Relaxed structures from a DFT study of interstitial N at the 90° Shockley partial in Si (Fd-3m)

They can include metastable forms and reference structures, such as a clean host or a free molecule. Learned potentials proposed many of the starting structures, and made any amorphous part.

The defect in the dipole's cell (NSi576, charge -1), relaxed in r2SCAN:
577
Lattice="18.8602 -18.9094 0.0129 21.0645 18.9094 -0.0214 0 0 15.3992" pbc="T T T"
Si 19.638 -16.151 0.022
Si 21.826 -15.355 0.023
Si 15.082 -12.977 0.013
Si 21.733 -13 0.016
Si 17.301 -12.192 0.017
Si 23.916 -12.178 0.014
Si 10.556 -9.849 0.014
Si 17.267 -9.827 0.014
Si 23.882 -9.841 0.01
Si 19.491 -9.047 0.013
Si 19.524 -6.685 0.014
Si 26.084 -6.741 0
Si 28.284 -5.984 0.02
Si 8.255 -5.884 0.011
Si 15.072 -5.887 0.007
Si 21.752 -5.901 0.012
Si 28.278 -3.66 0.042
Si 34.748 -3.567 0.03
Si 8.179 -3.511 0.001
Si 15.171 -3.523 0.006
Si 21.873 -3.538 0.014
Si 3.668 -2.761 0.022
Si 24.119 -2.762 0.012
Si 17.446 -2.75 0.006
Si 17.754 -0.402 0.012
Si 36.63 -0.395 0.007
Si 1.079 0.396 0.034
Si 19.999 0.398 -0.005
Si 34.391 0.404 -0.003
Si 20.275 2.749 0.004
Si 7.341 2.786 0.005
Si 34.027 2.758 0.007
Si 13.749 2.895 0.018
Si 29.419 3.414 0.048
Si 22.53 3.538 0.003
Si 15.957 3.61 0.006
Si 36.24 3.567 -0.001
Si 29.4 5.814 0.023
Si 16.016 5.947 0.007
Si 22.626 5.899 0
Si 18.225 6.72 0.001
Si 24.873 6.672 0
Si 31.632 6.666 0.001
Si 24.894 9.04 -0.001
Si 11.637 9.059 -0.011
Si 18.239 9.069 0.004
Si 13.84 9.832 0.014
Si 27.13 9.822 0.009
Si 20.449 9.855 -0.002
Si 13.803 12.166 0.037
Si 20.407 12.212 -0.001
Si 27.099 12.199 0
Si 15.983 12.991 0.008
Si 22.62 12.996 -0.004
Si 22.521 15.355 -0.003
Si 18.063 16.153 0.005
Si 30.437 -2.847 0.097
Si 3.344 -0.401 0.084
Si 7.628 0.424 0.076
Si 30.051 -0.519 0.341
Si 13.351 0.614 0.265
N 28.36 -0.191 0.773
Si 11.137 0.615 1.257
Si 11.718 -3.422 1.808
Si 23.38 0.373 1.843
Si 10.581 2.866 1.762
Si 16.325 -16.134 1.947
Si 18.526 -15.343 1.949
Si 18.422 -12.987 1.942
Si 25.024 -12.966 1.926
Si 13.947 -12.196 1.943
Si 20.628 -12.205 1.94
Si 20.588 -9.852 1.937
Si 13.918 -9.821 1.932
Si 27.182 -9.826 1.909
Si 22.793 -9.064 1.939
Si 29.401 -9.097 1.924
Si 9.432 -9.038 1.942
Si 16.152 -9.035 1.942
Si 29.385 -6.777 1.933
Si 16.177 -6.665 1.943
Si 22.811 -6.72 1.94
Si 9.432 -6.634 1.931
Si 25.021 -5.961 1.937
Si 18.422 -5.893 1.94
Si 11.685 -5.82 1.871
Si 18.528 -3.532 1.94
Si 14.056 -2.697 1.909
Si 20.781 -2.745 1.93
Si 21.086 -0.396 1.902
Si 33.366 -0.411 1.946
Si 37.709 0.415 1.92
Si 23.651 2.727 1.907
Si 4.074 2.757 1.939
Si 16.975 2.76 1.934
Si 25.949 3.469 1.891
Si 32.855 3.52 1.94
Si 6.227 3.602 1.909
Si 19.202 3.55 1.928
Si 12.715 3.729 1.922
Si 19.299 5.908 1.925
Si 26.005 5.851 1.907
Si 32.788 5.891 1.927
Si 12.736 6.036 1.929
Si 28.267 6.618 1.944
Si 14.948 6.747 1.931
Si 21.526 6.697 1.922
Si 8.342 6.761 1.864
Si 28.272 9.021 1.931
Si 14.945 9.077 1.937
Si 21.552 9.059 1.923
Si 23.779 9.844 1.921
Si 17.142 9.863 1.926
Si 17.097 12.209 1.927
Si 23.747 12.21 1.923
Si 19.292 13 1.923
Si 25.972 13.005 1.925
Si 19.191 15.353 1.921
Si 21.381 16.147 1.919
Si 21.076 18.507 1.925
Si 31.569 -5.971 1.976
Si 25.09 -3.624 1.954
Si 31.508 -3.638 2.01
Si 4.824 -3.538 1.951
Si 27.305 -2.948 2.047
Si 33.655 -2.771 1.958
Si 7.049 -2.708 1.959
Si 14.535 -0.37 2.009
Si 4.474 0.41 2.007
Si 16.754 0.405 1.958
Si 30.644 2.64 1.982
Si 6.787 -0.342 2.111
Si 31.124 0.304 2.24
Si 27.976 -0.732 2.406
Si 11.234 -0.342 3.466
Si 9.47 3.678 3.698
Si 26.079 -9.095 3.846
Si 12.779 -9.022 3.849
Si 12.791 -6.624 3.828
Si 10.654 -2.648 3.756
Si 24.315 -0.415 3.817
Si 26.525 0.366 3.812
Si 34.46 0.408 3.824
Si 27.038 2.676 3.838
Si 13.69 2.783 3.827
Si 20.285 2.75 3.847
Si 22.541 3.532 3.829
Si 22.636 5.899 3.838
Si 9.452 6.003 3.766
Si 18.208 6.697 3.848
Si 24.886 6.674 3.828
Si 18.229 9.05 3.847
Si 24.91 9.053 3.838
Si 20.44 9.843 3.847
Si 27.15 9.854 3.846
Si 20.4 12.2 3.847
Si 27.141 12.248 3.845
Si 22.609 12.987 3.846
Si 22.506 15.344 3.845
Si 18.09 16.153 3.849
Si 19.645 -16.147 3.877
Si 21.831 -15.349 3.876
Si 15.09 -12.981 3.868
Si 21.731 -12.999 3.867
Si 17.307 -12.196 3.87
Si 23.923 -12.208 3.862
Si 10.549 -9.864 3.865
Si 23.881 -9.868 3.861
Si 17.27 -9.834 3.864
Si 19.492 -9.054 3.863
Si 26.077 -6.775 3.862
Si 19.519 -6.695 3.862
Si 28.303 -6.123 3.893
Si 15.054 -5.863 3.866
Si 21.74 -5.905 3.862
Si 8.316 -5.803 3.864
Si 28.321 -3.841 3.926
Si 34.777 -3.572 3.864
Si 15.128 -3.487 3.871
Si 21.839 -3.549 3.86
Si 8.303 -3.389 3.857
Si 3.645 -2.768 3.868
Si 24.062 -2.769 3.862
Si 17.423 -2.737 3.866
Si 3.327 -0.407 3.876
Si 17.734 -0.388 3.915
Si 36.687 -0.392 3.858
Si 1.093 0.403 3.857
Si 13.433 0.426 3.901
Si 20.011 0.398 3.858
Si 34.045 2.754 3.86
Si 7.296 2.888 3.861
Si 29.401 3.342 3.894
Si 15.906 3.558 3.853
Si 36.252 3.567 3.856
Si 29.385 5.768 3.871
Si 15.994 5.911 3.853
Si 31.62 6.645 3.853
Si 11.645 6.77 3.851
Si 11.636 9.09 3.857
Si 13.846 9.84 3.863
Si 13.817 12.17 3.876
Si 15.998 12.988 3.854
Si 30.435 -2.908 3.961
Si 29.854 -0.636 4.112
Si 7.7 0.598 4.129
Si 9.906 0.604 5.128
Si 27.713 -0.556 5.583
Si 10.449 2.847 5.631
Si 11.706 -3.431 5.742
Si 33.414 -0.41 5.725
Si 25.904 3.511 5.743
Si 8.357 6.735 5.719
Si 16.322 -16.14 5.808
Si 18.524 -15.348 5.807
Si 18.423 -12.99 5.799
Si 25.022 -12.954 5.801
Si 13.94 -12.204 5.788
Si 20.629 -12.205 5.795
Si 20.588 -9.85 5.791
Si 13.913 -9.828 5.774
Si 27.193 -9.843 5.765
Si 22.794 -9.062 5.784
Si 29.406 -9.098 5.808
Si 9.427 -9.044 5.787
Si 16.148 -9.044 5.786
Si 29.405 -6.786 5.826
Si 16.175 -6.678 5.782
Si 22.812 -6.715 5.786
Si 9.428 -6.644 5.786
Si 31.592 -5.988 5.823
Si 18.418 -5.903 5.784
Si 25.021 -5.944 5.78
Si 11.676 -5.828 5.765
Si 31.566 -3.661 5.848
Si 4.808 -3.554 5.785
Si 25.096 -3.607 5.784
Si 18.524 -3.544 5.783
Si 27.295 -2.854 5.767
Si 33.696 -2.774 5.785
Si 7.018 -2.711 5.775
Si 14.016 -2.692 5.819
Si 20.77 -2.75 5.783
Si 21.059 -0.399 5.784
Si 4.308 0.402 5.834
Si 16.595 0.412 5.84
Si 23.296 0.395 5.757
Si 37.759 0.414 5.777
Si 30.636 2.624 5.838
Si 23.619 2.744 5.762
Si 4.077 2.767 5.79
Si 16.961 2.755 5.78
Si 19.197 3.543 5.769
Si 32.85 3.5 5.791
Si 6.235 3.621 5.806
Si 12.664 3.581 5.755
Si 12.707 5.926 5.761
Si 19.297 5.904 5.772
Si 25.983 5.879 5.76
Si 32.782 5.876 5.776
Si 28.247 6.633 5.769
Si 14.916 6.704 5.777
Si 21.527 6.688 5.764
Si 14.929 9.046 5.784
Si 28.263 9.029 5.768
Si 21.55 9.05 5.769
Si 17.136 9.833 5.772
Si 23.777 9.832 5.764
Si 17.102 12.179 5.767
Si 23.74 12.198 5.767
Si 19.294 12.99 5.775
Si 25.963 12.991 5.768
Si 19.199 15.345 5.773
Si 21.391 16.145 5.776
Si 21.136 18.514 5.785
Si 6.52 -0.376 5.89
Si 14.271 -0.331 5.946
Si 31.152 0.28 5.966
Si 9.812 -0.375 7.316
Si 26.679 0.316 7.516
Si 10.403 -2.682 7.6
Si 34.482 0.369 7.639
Si 27.012 2.672 7.648
Si 9.467 3.667 7.591
Si 9.445 5.988 7.645
Si 19.648 -16.149 7.734
Si 21.834 -15.35 7.729
Si 15.071 -12.994 7.718
Si 21.741 -12.993 7.72
Si 17.292 -12.2 7.721
Si 23.925 -12.167 7.717
Si 10.544 -9.866 7.714
Si 17.259 -9.836 7.716
Si 23.896 -9.826 7.711
Si 12.78 -9.05 7.698
Si 19.484 -9.052 7.715
Si 26.103 -9.048 7.687
Si 12.809 -6.665 7.676
Si 19.512 -6.692 7.714
Si 26.119 -6.71 7.7
Si 8.252 -5.883 7.71
Si 15.064 -5.893 7.708
Si 21.737 -5.905 7.71
Si 28.328 -5.94 7.719
Si 28.362 -3.593 7.716
Si 34.791 -3.618 7.688
Si 8.178 -3.511 7.702
Si 15.163 -3.527 7.707
Si 21.84 -3.546 7.71
Si 3.667 -2.763 7.728
Si 17.435 -2.752 7.707
Si 24.07 -2.757 7.697
Si 17.737 -0.402 7.712
Si 24.392 -0.409 7.654
Si 36.702 -0.403 7.69
Si 19.972 0.403 7.69
Si 34.013 2.708 7.716
Si 7.341 2.784 7.706
Si 20.266 2.753 7.699
Si 13.752 2.894 7.717
Si 29.33 3.41 7.687
Si 22.521 3.54 7.688
Si 15.961 3.61 7.705
Si 36.223 3.552 7.713
Si 29.36 5.81 7.692
Si 16.017 5.948 7.705
Si 22.621 5.901 7.694
Si 31.604 6.641 7.693
Si 11.652 6.722 7.688
Si 18.228 6.719 7.701
Si 24.867 6.675 7.686
Si 11.648 9.04 7.699
Si 24.89 9.042 7.693
Si 18.239 9.068 7.703
Si 13.847 9.825 7.714
Si 20.451 9.849 7.698
Si 27.128 9.817 7.697
Si 13.818 12.157 7.734
Si 20.408 12.206 7.702
Si 27.097 12.196 7.695
Si 16.008 12.954 7.692
Si 22.62 12.992 7.698
Si 22.52 15.351 7.703
Si 18.09 16.141 7.697
Si 30.575 -2.865 7.809
Si 3.352 -0.402 7.804
Si 1.093 0.398 7.77
Si 7.626 0.422 7.779
Si 13.36 0.612 7.966
Si 31.101 -0.607 8.217
Si 11.143 0.612 8.956
Si 33.266 -0.591 9.378
Si 11.718 -3.422 9.509
Si 27.563 -0.427 9.51
Si 10.585 2.862 9.462
Si 18.42 -12.99 9.643
Si 25.026 -12.966 9.626
Si 13.893 -12.253 9.638
Si 20.628 -12.201 9.641
Si 13.889 -9.861 9.63
Si 20.594 -9.844 9.636
Si 27.184 -9.83 9.607
Si 16.128 -9.061 9.641
Si 29.401 -9.104 9.624
Si 9.427 -9.039 9.638
Si 22.801 -9.046 9.636
Si 29.389 -6.785 9.626
Si 16.161 -6.685 9.643
Si 22.826 -6.696 9.632
Si 9.43 -6.635 9.629
Si 18.406 -5.906 9.639
Si 25.041 -5.915 9.622
Si 11.682 -5.821 9.57
Si 25.128 -3.563 9.62
Si 18.51 -3.542 9.642
Si 33.719 -2.878 9.625
Si 20.757 -2.751 9.631
Si 27.342 -2.789 9.645
Si 14.057 -2.697 9.613
Si 21.018 -0.396 9.62
Si 23.271 0.394 9.57
Si 23.615 2.74 9.61
Si 4.08 2.756 9.642
Si 16.978 2.761 9.636
Si 32.725 3.386 9.623
Si 25.907 3.496 9.587
Si 6.23 3.602 9.61
Si 19.206 3.55 9.634
Si 12.72 3.723 9.624
Si 32.717 5.802 9.616
Si 19.301 5.909 9.63
Si 25.985 5.87 9.605
Si 12.741 6.028 9.635
Si 28.249 6.627 9.63
Si 14.952 6.745 9.633
Si 21.53 6.693 9.626
Si 8.344 6.758 9.564
Si 28.264 9.026 9.624
Si 14.948 9.074 9.641
Si 21.552 9.055 9.627
Si 23.779 9.841 9.621
Si 17.145 9.86 9.632
Si 17.097 12.205 9.636
Si 23.745 12.207 9.626
Si 19.293 12.995 9.629
Si 25.973 12.998 9.625
Si 19.185 15.347 9.629
Si 21.375 16.143 9.628
Si 16.317 -16.146 9.652
Si 18.52 -15.348 9.653
Si 31.582 -6.024 9.696
Si 31.559 -3.705 9.735
Si 4.824 -3.543 9.654
Si 7.048 -2.71 9.661
Si 14.542 -0.37 9.716
Si 4.478 0.409 9.72
Si 16.763 0.405 9.67
Si 37.666 0.398 9.655
Si 30.373 2.648 9.676
Si 21.051 18.502 9.651
Si 6.79 -0.344 9.817
Si 29.769 0.343 9.857
Si 11.238 -0.343 11.166
Si 26.473 0.384 11.378
Si 9.473 3.676 11.397
Si 26.084 -9.08 11.537
Si 12.773 -9.027 11.546
Si 26.081 -6.754 11.545
Si 12.79 -6.627 11.526
Si 28.294 -6.053 11.546
Si 21.838 -3.551 11.549
Si 24.062 -2.764 11.538
Si 10.655 -2.648 11.456
Si 24.274 -0.407 11.514
Si 36.496 -0.413 11.527
Si 34.151 0.323 11.452
Si 26.977 2.704 11.542
Si 33.969 2.702 11.531
Si 13.694 2.781 11.53
Si 36.198 3.529 11.54
Si 9.452 6 11.465
Si 31.604 6.64 11.546
Si 24.884 6.68 11.538
Si 24.909 9.056 11.542
Si 27.152 9.849 11.55
Si 27.142 12.244 11.546
Si 22.608 12.985 11.55
Si 19.646 -16.149 11.575
Si 21.832 -15.348 11.575
Si 15.058 -13.013 11.559
Si 21.733 -12.997 11.565
Si 17.283 -12.216 11.564
Si 23.925 -12.201 11.559
Si 10.544 -9.866 11.559
Si 23.885 -9.859 11.556
Si 17.258 -9.85 11.56
Si 19.483 -9.062 11.559
Si 19.514 -6.702 11.557
Si 15.052 -5.866 11.566
Si 21.737 -5.907 11.555
Si 8.317 -5.804 11.564
Si 28.312 -3.747 11.551
Si 34.766 -3.585 11.596
Si 15.129 -3.488 11.574
Si 8.305 -3.39 11.557
Si 3.641 -2.772 11.57
Si 17.424 -2.738 11.573
Si 3.317 -0.411 11.583
Si 17.741 -0.389 11.637
Si 1.077 0.398 11.57
Si 13.436 0.425 11.605
Si 20.02 0.396 11.601
Si 20.286 2.75 11.56
Si 7.3 2.886 11.56
Si 29.31 3.433 11.62
Si 22.541 3.531 11.553
Si 15.91 3.557 11.556
Si 29.352 5.826 11.585
Si 15.996 5.91 11.556
Si 22.637 5.898 11.55
Si 18.209 6.7 11.554
Si 11.644 6.768 11.551
Si 11.633 9.087 11.557
Si 18.228 9.054 11.556
Si 13.847 9.824 11.574
Si 20.44 9.843 11.552
Si 13.816 12.149 11.603
Si 20.397 12.201 11.554
Si 15.99 12.979 11.569
Si 22.5 15.342 11.551
Si 18.069 16.154 11.553
Si 30.45 -2.891 11.652
Si 7.708 0.597 11.829
Si 29.882 -0.628 12.008
Si 9.911 0.605 12.828
Si 27.7 -0.631 13.037
Si 10.451 2.848 13.331
Si 11.708 -3.431 13.441
Si 37.638 0.394 13.447
Si 8.355 6.737 13.413
Si 16.299 -16.149 13.488
Si 18.507 -15.358 13.494
Si 18.413 -12.998 13.49
Si 25.021 -12.953 13.497
Si 13.938 -12.201 13.482
Si 20.621 -12.211 13.49
Si 20.584 -9.855 13.486
Si 13.914 -9.825 13.47
Si 27.186 -9.841 13.458
Si 22.79 -9.066 13.479
Si 29.391 -9.075 13.491
Si 9.43 -9.042 13.486
Si 16.15 -9.043 13.482
Si 29.372 -6.755 13.5
Si 16.181 -6.675 13.48
Si 22.808 -6.718 13.479
Si 9.43 -6.643 13.485
Si 25.017 -5.953 13.469
Si 31.566 -5.983 13.531
Si 18.427 -5.901 13.483
Si 11.678 -5.827 13.464
Si 4.81 -3.556 13.483
Si 25.076 -3.616 13.464
Si 18.541 -3.541 13.484
Si 27.279 -2.899 13.454
Si 33.64 -2.775 13.512
Si 7.02 -2.712 13.473
Si 14.017 -2.692 13.521
Si 20.795 -2.748 13.488
Si 21.129 -0.401 13.515
Si 33.268 -0.424 13.521
Si 4.316 0.403 13.526
Si 23.407 0.378 13.53
Si 23.634 2.738 13.487
Si 30.609 2.698 13.518
Si 4.079 2.767 13.486
Si 16.962 2.754 13.485
Si 19.198 3.544 13.478
Si 25.904 3.524 13.472
Si 32.844 3.517 13.475
Si 6.236 3.622 13.502
Si 12.663 3.583 13.455
Si 12.705 5.928 13.462
Si 19.298 5.904 13.476
Si 25.988 5.89 13.472
Si 32.779 5.89 13.469
Si 28.25 6.648 13.506
Si 14.916 6.7 13.48
Si 21.528 6.689 13.472
Si 14.93 9.041 13.493
Si 28.264 9.038 13.484
Si 21.552 9.051 13.473
Si 17.13 9.843 13.482
Si 23.779 9.832 13.47
Si 17.09 12.194 13.489
Si 23.742 12.198 13.469
Si 19.284 13 13.478
Si 25.966 12.988 13.469
Si 19.181 15.358 13.481
Si 21.377 16.148 13.476
Si 21.061 18.509 13.467
Si 31.508 -3.654 13.574
Si 6.525 -0.378 13.586
Si 16.594 0.412 13.551
Si 14.271 -0.332 13.651
Si 31.019 0.362 13.756
Si 9.813 -0.374 15.014
Si 27.078 0.338 15.107
Si 10.404 -2.682 15.299
Si 27.096 2.7 15.347
Si 9.466 3.671 15.289
Si 9.442 5.993 15.342
Si 26.086 -9.07 15.384
Si 12.792 -9.038 15.397
Si 12.816 -6.656 15.375
Si 24.655 -0.44 15.389
Si 11.646 6.737 15.381
